Relaxed surfaces of Cu3Ge (Pmmn)

Miller indices refer to the conventional cell with roughly a = 4.2 Å, b = 5.2 Å, c = 4.5 Å. A slab's termination, or an adsorbate's site, needn't be the most stable one. Unless it was free, the lattice is the bulk crystal's, which may come from another functional.

A (021) slab (30 Cu and 10 Ge atoms), relaxed in r2SCAN:
40
Lattice="4.1729 0 0 0 10.4601 0 0 0 24.0024" pbc="T T F"
Ge 3.13 1.343 7.127
Cu 3.13 3.881 7.295
Cu 3.13 6.555 7.265
Cu 3.13 9.18 7.294
Ge 1.043 7.893 7.602
Cu 1.043 0.02 7.785
Cu 1.043 2.588 7.842
Cu 1.043 5.226 7.818
Cu 3.13 0.04 9.404
Ge 3.13 5.211 9.356
Cu 3.13 7.852 9.441
Cu 3.13 2.594 9.513
Cu 1.043 6.565 10.046
Cu 1.043 9.112 10.032
Ge 1.043 1.318 10.09
Cu 1.043 3.95 10.08
Ge 3.13 9.107 11.62
Cu 3.13 1.301 11.741
Cu 3.13 3.951 11.671
Cu 3.13 6.537 11.684
Cu 1.043 2.618 12.261
Cu 1.043 7.842 12.318
Cu 1.043 10.428 12.332
Ge 1.043 5.273 12.382
Ge 3.13 2.601 13.912
Cu 3.13 10.429 13.923
Cu 3.13 5.267 13.97
Cu 3.13 7.814 13.956
Cu 1.043 1.325 14.489
Cu 1.043 3.879 14.599
Cu 1.043 6.527 14.561
Ge 1.043 9.168 14.647
Cu 3.13 1.331 16.16
Cu 3.13 3.899 16.217
Cu 3.13 9.153 16.185
Ge 3.13 6.486 16.4
Cu 1.043 0.038 16.708
Cu 1.043 5.199 16.709
Cu 1.043 7.824 16.737
Ge 1.043 2.576 16.875

A (121) slab (36 Cu and 12 Ge atoms), relaxed in r2SCAN:
48
Lattice="6.1571 0 0 -0.5009 8.0676 0 0 0 24.4532" pbc="T T F"
Ge 2.193 5.146 7.06
Cu 0.576 7.249 7.15
Ge 2.996 0.803 7.243
Cu 5.474 1.107 7.237
Cu 3.828 3.221 7.212
Cu 4.118 6.821 7.405
Cu 1.377 2.793 7.486
Cu -0.276 4.867 7.474
Ge 5.562 2.865 8.996
Cu 1.057 0.848 9.067
Cu 3.831 4.939 9.063
Cu 2.187 6.897 9.093
Ge -0.371 6.55 9.374
Cu 4.626 0.459 9.492
Cu 3.016 2.456 9.454
Cu 1.384 4.514 9.46
Cu 0.986 2.546 11.019
Cu 5.512 4.554 10.993
Ge 2.685 0.49 11.078
Cu 3.836 6.553 11.085
Cu 0.164 0.132 11.4
Cu 4.67 2.149 11.428
Ge 2.977 4.174 11.399
Cu 1.338 6.199 11.469
Cu 4.315 0.185 13.025
Cu 0.99 4.203 12.984
Cu 2.664 2.202 13.053
Ge 5.508 6.228 13.055
Ge 0.143 1.843 13.375
Cu 4.649 3.848 13.368
Cu 1.342 7.855 13.434
Cu 2.972 5.847 13.46
Cu 4.359 1.875 14.961
Cu 0.943 5.887 14.993
Cu 5.468 7.946 15
Ge 2.699 3.851 15.079
Cu 1.771 1.486 15.387
Cu 0.14 3.504 15.361
Cu 4.653 5.463 15.39
Ge 2.922 7.537 15.457
Cu 4.367 3.581 17.048
Cu 2.603 5.534 16.979
Cu 0.951 7.609 16.967
Cu 3.511 1.227 17.217
Ge 5.989 1.531 17.211
Cu 4.656 7.18 17.241
Cu 1.751 3.152 17.304
Ge 0.134 5.256 17.393

A (001) slab (18 Cu and 6 Ge atoms), relaxed in r2SCAN:
24
Lattice="4.1729 0 0 0 5.2371 0 0 0 26.2301" pbc="T T F"
Ge 1.043 1.309 7.148
Cu 1.043 3.928 7.234
Cu 3.13 0.026 7.817
Cu 3.13 2.593 7.817
Cu 1.043 0.015 9.377
Cu 1.043 2.603 9.377
Ge 3.13 3.928 10.029
Cu 3.13 1.309 10.083
Cu 1.043 3.928 11.616
Ge 1.043 1.309 11.695
Cu 3.13 0.007 12.345
Cu 3.13 2.612 12.345
Cu 1.043 2.625 13.885
Cu 1.043 5.23 13.885
Ge 3.13 3.928 14.535
Cu 3.13 1.309 14.614
Cu 1.043 3.928 16.147
Ge 1.043 1.309 16.201
Cu 3.13 2.634 16.853
Cu 3.13 5.222 16.853
Cu 1.043 2.644 18.414
Cu 1.043 5.211 18.414
Cu 3.13 1.309 18.996
Ge 3.13 3.928 19.083

A (100) slab (18 Cu and 6 Ge atoms), relaxed in r2SCAN:
24
Lattice="4.5273 0 0 0 5.2371 0 0 0 24.5722" pbc="T T F"
Ge 3.751 1.309 6.939
Cu 1.509 0.019 7.067
Cu 1.509 2.599 7.067
Cu 3.754 3.928 7.067
Cu 3.012 0.033 9.15
Cu 3.012 2.586 9.15
Ge 0.795 3.928 9.099
Cu 0.713 1.309 9.159
Cu 1.519 2.625 11.228
Cu 3.77 3.928 11.222
Cu 1.519 5.23 11.228
Ge 3.74 1.309 11.272
Cu 3.008 0.007 13.344
Cu 0.757 1.309 13.35
Cu 3.008 2.612 13.344
Ge 0.787 3.928 13.3
Cu 1.515 2.651 15.422
Cu 3.815 3.928 15.413
Cu 1.515 5.204 15.422
Ge 3.732 1.309 15.473
Cu 0.774 1.309 17.505
Cu 3.018 2.638 17.505
Cu 3.018 5.218 17.505
Ge 0.776 3.928 17.634

A (102) slab (36 Cu and 12 Ge atoms), relaxed in r2SCAN:
48
Lattice="5.2371 0 0 0 9.4946 0 0 0 24.4904" pbc="T T F"
Ge 1.309 8.971 7.029
Cu 3.928 8.852 7.145
Cu 2.638 4.185 7.267
Cu 5.218 4.185 7.267
Ge 3.928 6.297 7.361
Cu 1.309 6.391 7.447
Cu 2.643 1.549 7.495
Cu 5.213 1.549 7.495
Ge 1.309 3.068 9.015
Cu 3.928 3.064 9.103
Cu 2.619 7.827 9.071
Cu 5.237 7.827 9.071
Cu 1.309 0.491 9.461
Ge 3.928 0.494 9.49
Cu 2.63 5.316 9.481
Cu 5.225 5.316 9.481
Ge 1.309 6.806 11.043
Cu 2.619 2.019 11.083
Cu 5.237 2.019 11.083
Cu 3.928 6.82 11.067
Cu 1.309 4.22 11.416
Cu 0.011 8.962 11.444
Cu 2.607 8.962 11.444
Ge 3.928 4.18 11.462
Ge 1.309 0.997 13.029
Cu 2.63 5.71 13.046
Cu 5.226 5.71 13.046
Cu 3.928 0.957 13.075
Cu 0.001 3.159 13.408
Cu 2.618 3.159 13.408
Cu 1.309 7.852 13.424
Ge 3.928 7.866 13.448
Ge 1.309 4.683 15
Cu 3.928 4.686 15.03
Cu 0.012 9.356 15.01
Cu 2.607 9.356 15.01
Cu 1.309 2.114 15.387
Cu 0.001 6.845 15.419
Cu 2.618 6.845 15.419
Ge 3.928 2.109 15.475
Cu 0.024 3.628 16.996
Cu 2.595 3.628 16.996
Cu 3.928 8.281 17.044
Ge 1.309 8.374 17.13
Cu 0.019 0.992 17.223
Cu 2.599 0.992 17.223
Cu 1.309 5.819 17.346
Ge 3.928 5.7 17.461

A (301) slab (48 Cu and 16 Ge atoms), relaxed in r2SCAN:
64
Lattice="5.2371 0 0 0 14.2086 0 0 0 25.8775" pbc="T T F"
Cu 0.024 2.201 7.319
Cu 2.594 2.201 7.319
Ge 1.309 0.117 7.643
Cu 3.928 0.164 7.851
Cu 0.015 12.313 8.46
Cu 2.603 12.313 8.46
Ge 3.928 3.767 8.656
Cu 1.309 3.775 8.825
Ge 1.309 10.215 8.997
Cu 3.928 10.268 9.109
Cu 2.622 1.592 9.649
Cu 5.233 1.592 9.649
Cu 2.624 8.152 9.691
Cu 5.231 8.152 9.691
Cu 3.928 5.978 10.151
Ge 1.309 6.065 10.161
Ge 3.928 13.584 10.234
Cu 1.309 13.723 10.234
Cu 2.657 3.817 10.93
Cu 5.198 3.817 10.93
Cu 0.031 11.558 10.944
Cu 2.587 11.558 10.944
Ge 3.928 9.4 11.52
Cu 1.309 9.458 11.548
Ge 1.309 1.708 11.75
Cu 3.928 1.624 11.78
Cu 0.012 7.301 12.107
Cu 2.607 7.301 12.107
Cu 2.622 13.611 12.441
Cu 5.234 13.611 12.441
Ge 3.928 5.149 12.693
Cu 1.309 5.171 12.658
Ge 1.309 11.511 13.184
Cu 3.928 11.489 13.22
Cu 0.003 3.048 13.436
Cu 2.615 3.048 13.436
Cu 2.63 9.358 13.77
Cu 5.225 9.358 13.77
Ge 3.928 0.743 14.128
Cu 1.309 0.827 14.097
Cu 3.928 7.201 14.329
Ge 1.309 7.26 14.358
Cu 2.65 5.102 14.933
Cu 5.206 5.102 14.933
Cu 0.039 12.843 14.948
Cu 2.58 12.843 14.948
Cu 3.928 2.937 15.643
Ge 1.309 3.076 15.643
Ge 3.928 10.595 15.717
Cu 1.309 10.681 15.726
Cu 0.004 0.859 16.229
Cu 2.615 0.859 16.229
Cu 0.006 8.508 16.186
Cu 2.613 8.508 16.186
Cu 1.309 6.392 16.769
Ge 3.928 6.445 16.88
Cu 3.928 12.885 17.052
Ge 1.309 12.892 17.221
Cu 2.634 4.347 17.417
Cu 5.222 4.347 17.417
Cu 1.309 2.287 18.026
Ge 3.928 2.334 18.235
Cu 2.643 0.25 18.559
Cu 5.213 0.25 18.559

A (103) slab (48 Cu and 16 Ge atoms), relaxed in r2SCAN:
64
Lattice="5.2371 0 0 0 13.3121 0 0 0 24.7999" pbc="T T F"
Cu 1.309 2.178 7.248
Ge 3.928 2.178 7.169
Cu 2.658 0.03 7.27
Cu 5.198 0.03 7.27
Ge 1.309 8.694 7.701
Cu 3.928 8.589 7.845
Cu 2.641 10.798 7.871
Cu 5.215 10.798 7.871
Cu 2.631 3.976 8.437
Cu 5.225 3.976 8.437
Ge 3.928 6.115 8.426
Cu 1.309 6.217 8.459
Ge 1.309 12.521 9.15
Cu 2.63 1.515 9.319
Cu 5.226 1.515 9.319
Cu 3.928 12.542 9.252
Cu 0.002 7.858 9.903
Cu 2.616 7.858 9.903
Cu 1.309 10.035 9.979
Ge 3.928 10.047 10
Ge 1.309 3.251 10.585
Cu 3.928 3.254 10.608
Cu 2.626 5.418 10.586
Cu 5.23 5.418 10.586
Cu 0.001 11.803 11.329
Cu 2.617 11.803 11.329
Cu 1.309 0.722 11.364
Ge 3.928 0.684 11.423
Ge 1.309 7.123 11.975
Cu 3.928 7.104 12.029
Cu 0.007 9.313 12.081
Cu 2.611 9.313 12.081
Cu 2.626 2.46 12.719
Cu 5.23 2.46 12.719
Ge 3.928 4.649 12.825
Cu 1.309 4.669 12.771
Ge 1.309 11.089 13.377
Cu 3.928 11.051 13.436
Cu 2.62 13.281 13.471
Cu 5.236 13.281 13.471
Cu 0.007 6.354 14.214
Cu 2.611 6.354 14.214
Cu 1.309 8.519 14.191
Ge 3.928 8.521 14.215
Ge 1.309 1.725 14.8
Cu 3.928 1.738 14.82
Cu 2.621 3.915 14.897
Cu 5.235 3.915 14.897
Cu 0.011 10.257 15.481
Cu 2.607 10.257 15.481
Cu 1.309 12.542 15.548
Ge 3.928 12.563 15.65
Cu 3.928 5.555 16.341
Ge 1.309 5.657 16.374
Cu 0.012 7.796 16.363
Cu 2.606 7.796 16.363
Cu 0.022 0.975 16.929
Cu 2.596 0.975 16.929
Cu 1.309 3.183 16.955
Ge 3.928 3.079 17.099
Cu 0.039 11.742 17.53
Cu 2.579 11.742 17.53
Ge 1.309 9.595 17.631
Cu 3.928 9.595 17.552

A (110) slab (24 Cu and 8 Ge atoms), relaxed in r2SCAN:
32
Lattice="4.5273 0 0 0 6.6963 0 0 0 27.1943" pbc="T T F"
Ge 1.713 5.36 7.59
Cu 4.06 6.564 7.599
Cu 3.997 4.238 8.037
Cu 1.791 1.008 8.276
Ge 4.033 1.945 8.688
Cu 1.709 3.398 9.081
Cu 2.871 5.937 9.705
Cu 0.594 0.318 10.358
Cu 3.827 3.735 10.446
Cu 2.843 1.464 10.907
Cu 1.465 4.72 11.247
Ge 0.789 2.411 11.945
Ge 3.737 5.761 12.017
Cu 1.561 0.125 12.75
Cu 3.01 3.435 12.8
Cu 3.791 1.125 13.499
Cu 0.736 4.466 13.695
Cu 1.517 2.157 14.394
Cu 2.966 5.467 14.444
Ge 3.738 3.181 15.249
Ge 0.791 6.527 15.177
Cu 3.062 0.871 15.947
Cu 1.685 4.128 16.287
Cu 0.7 1.856 16.749
Cu 3.934 5.274 16.836
Cu 1.656 6.351 17.489
Cu 2.818 2.194 18.114
Ge 0.494 3.646 18.507
Cu 2.736 4.583 18.918
Cu 0.531 1.354 19.157
Ge 2.814 0.231 19.604
Cu 0.467 5.724 19.595

A (210) slab (36 Cu and 12 Ge atoms), relaxed in r2SCAN:
48
Lattice="4.5273 0 0 0 11.2749 0 0 0 26.7388" pbc="T T F"
Cu 4.138 10.872 7.727
Cu 1.83 0.739 7.774
Ge 3.932 1.984 7.905
Ge 1.617 9.593 8.254
Cu 1.575 3.051 8.55
Cu 3.863 8.645 8.719
Cu 3.818 4.16 9.009
Cu 1.566 5.341 9.57
Cu 2.927 11.004 9.79
Ge 3.807 6.475 9.851
Cu 0.662 0.865 9.987
Cu 1.536 7.854 10.06
Cu 3.012 2.131 10.429
Ge 0.805 3.292 10.94
Cu 3.697 8.907 11.083
Cu 1.398 10.056 11.399
Cu 3.057 4.508 11.458
Cu 0.719 5.756 11.938
Ge 3.768 0.069 12.006
Cu 2.948 6.873 12.313
Cu 1.559 1.264 12.363
Ge 0.793 8.101 12.833
Cu 3.795 2.506 12.868
Cu 1.561 3.718 13.327
Cu 2.966 9.334 13.412
Ge 3.734 4.95 13.905
Cu 0.732 10.546 13.871
Cu 2.968 0.512 14.376
Cu 1.579 6.178 14.426
Ge 0.759 1.708 14.733
Cu 3.808 7.295 14.801
Cu 3.129 2.995 15.34
Cu 1.47 8.544 15.281
Cu 0.83 4.144 15.656
Ge 3.722 9.759 15.799
Cu 1.516 10.92 16.31
Cu 2.991 5.198 16.679
Cu 3.866 0.911 16.752
Cu 1.6 2.047 16.949
Ge 0.72 6.576 16.888
Cu 2.961 7.711 17.169
Cu 0.709 8.892 17.73
Cu 0.664 4.407 18.02
Cu 2.953 10 18.189
Ge 2.91 3.459 18.485
Ge 0.596 11.067 18.833
Cu 2.698 1.037 18.965
Cu 0.389 2.179 19.012

A (132) slab (48 Cu and 16 Ge atoms), relaxed in r2SCAN with the first 24 atoms held:
64
Lattice="8.0831 0 0 -1.7727 9.3277 0 0 0 24.4233" pbc="T T F"
Cu 6.696 1.408 10.34
Ge 4.368 2.48 10.439
Cu 2.809 9.234 10.676
Cu 2.217 0.947 10.792
Cu 0.7 7.736 11.007
Cu -1.665 8.777 11.123
Ge 6.633 6.203 11.36
Cu 4.305 7.274 11.459
Cu 4.542 4.733 11.652
Ge 2.213 5.804 11.751
Cu 2.428 3.23 11.988
Cu 0.063 4.271 12.104
Cu 0.318 1.733 12.319
Cu 6.037 2.773 12.435
Ge 6.251 0.2 12.672
Cu 3.923 1.271 12.771
Cu 2.387 8.057 12.964
Ge 0.059 9.128 13.063
Cu 0.273 6.554 13.3
Cu 5.992 7.595 13.417
Cu 6.247 5.057 13.631
Cu 3.883 6.098 13.748
Ge 4.097 3.524 13.984
Cu 1.769 4.595 14.083
Cu 5.155 6.691 7.246
Ge 3.073 5.495 7.346
Cu 2.994 8.017 7.451
Ge 6.911 5.078 7.702
Cu 0.905 6.573 7.709
Cu 1.122 4.076 7.85
Cu 4.758 3.729 8.149
Cu 7.051 2.648 8.17
Cu 4.965 1.11 8.41
Cu 2.686 2.142 8.519
Ge 1.009 8.933 8.544
Cu 0.576 0.673 8.876
Ge 4.825 8.627 8.857
Cu -1.062 7.431 8.952
Cu 4.946 5.908 9.491
Cu 2.603 6.925 9.603
Cu 2.869 4.428 9.674
Cu 0.434 5.462 9.876
Ge 0.711 2.865 10.005
Cu 6.46 3.981 10.191
Cu 2.005 2.023 14.232
Ge -0.33 3.138 14.419
Cu -0.053 0.541 14.547
Cu 5.596 1.575 14.749
Cu 4.089 8.407 14.82
Cu 3.519 0.095 14.932
Cu -0.195 5.33 15.547
Cu -0.329 7.9 15.472
Ge 1.867 6.704 15.567
Cu 5.778 3.861 15.904
Ge 5.682 6.399 15.879
Cu 3.499 4.893 16.013
Cu 3.706 2.274 16.274
Cu 1.413 3.356 16.253
Cu 7.343 1.927 16.573
Ge 1.554 0.926 16.721
Cu 5.787 8.759 16.715
Cu 3.698 7.314 16.973
Ge 5.392 0.509 17.077
Cu 1.537 8.64 17.177

A (111) slab (24 Cu and 8 Ge atoms), relaxed in r2SCAN:
32
Lattice="6.1571 0 0 2.8281 6.0698 0 0 0 24.2808" pbc="T T F"
Cu 4.588 1.193 7.308
Ge 5.526 5.792 7.343
Cu 3.083 5.576 7.888
Cu 7.202 4.051 8.058
Cu 4.702 3.664 8.347
Cu 2.672 2.044 8.602
Ge 6.363 1.81 8.828
Cu 4.368 0.077 9.411
Cu 4.726 5.936 9.785
Ge 2.782 4.208 9.949
Cu 6.297 4.009 10.414
Cu 4.391 2.352 10.578
Cu 1.838 2.158 11.062
Cu 6.063 0.488 11.195
Ge 3.463 0.267 11.728
Cu 4.332 4.627 11.944
Cu 7.982 4.41 12.337
Ge 6.023 2.701 12.553
Cu 3.423 2.48 13.086
Cu 1.491 0.81 13.219
Cu 5.095 0.616 13.703
Cu 6.017 5.028 13.866
Ge 3.375 4.83 14.332
Cu 7.588 3.102 14.496
Cu 5.118 2.891 14.87
Ge 3.123 1.158 15.453
Cu 0.657 0.924 15.679
Cu 7.612 5.373 15.934
Cu 5.112 4.987 16.223
Cu 3.074 3.462 16.392
Ge 6.789 3.246 16.938
Cu 4.898 1.774 16.973

A (301) slab (48 Cu and 16 Ge atoms), relaxed in r2SCAN:
64
Lattice="5.2371 0 0 0 14.2086 0 0 0 24.5479" pbc="T T F"
Cu 0.021 2.286 7.288
Cu 2.598 2.286 7.288
Ge 3.928 7.977 7.536
Ge 1.309 0.204 7.592
Cu 1.309 8.117 7.695
Cu 3.928 0.26 7.801
Cu 0.009 6.009 8.184
Cu 2.61 6.009 8.184
Cu 2.629 12.398 8.374
Cu 5.227 12.398 8.374
Ge 3.928 3.908 8.554
Cu 1.309 3.882 8.763
Cu 3.928 10.225 8.878
Ge 1.309 10.35 8.912
Cu 0.015 1.675 9.63
Cu 2.603 1.675 9.63
Cu 2.649 8.16 9.772
Cu 5.207 8.16 9.772
Ge 3.928 13.714 10.185
Cu 1.309 13.756 10.162
Ge 1.309 5.991 10.361
Cu 3.928 6 10.374
Cu 0.002 11.588 10.802
Cu 2.617 11.588 10.802
Cu 2.655 3.794 10.971
Cu 5.201 3.794 10.971
Ge 3.928 9.449 11.514
Cu 1.309 9.493 11.476
Ge 1.309 1.703 11.778
Cu 3.928 1.672 11.805
Cu 0.009 7.33 12.18
Cu 2.61 7.33 12.18
Cu 2.627 13.657 12.367
Cu 5.229 13.657 12.367
Cu 1.309 5.107 12.743
Ge 3.928 5.076 12.77
Ge 1.309 11.538 13.034
Cu 3.928 11.494 13.072
Cu 0.036 2.985 13.577
Cu 2.582 2.985 13.577
Cu 2.62 9.4 13.746
Cu 5.235 9.4 13.746
Cu 1.309 0.779 14.173
Ge 3.928 0.788 14.187
Cu 3.928 7.231 14.386
Ge 1.309 7.273 14.362
Cu 0.03 12.827 14.776
Cu 2.588 12.827 14.776
Cu 2.634 5.104 14.918
Cu 5.222 5.104 14.918
Ge 3.928 10.637 15.636
Cu 1.309 10.762 15.67
Cu 3.928 2.896 15.785
Ge 1.309 2.87 15.994
Cu 0.01 8.59 16.174
Cu 2.609 8.59 16.174
Cu 2.628 0.77 16.364
Cu 5.228 0.77 16.364
Cu 1.309 6.519 16.747
Cu 3.928 12.87 16.853
Ge 3.928 6.575 16.956
Ge 1.309 13.01 17.012
Cu 2.639 4.492 17.26
Cu 5.217 4.492 17.26
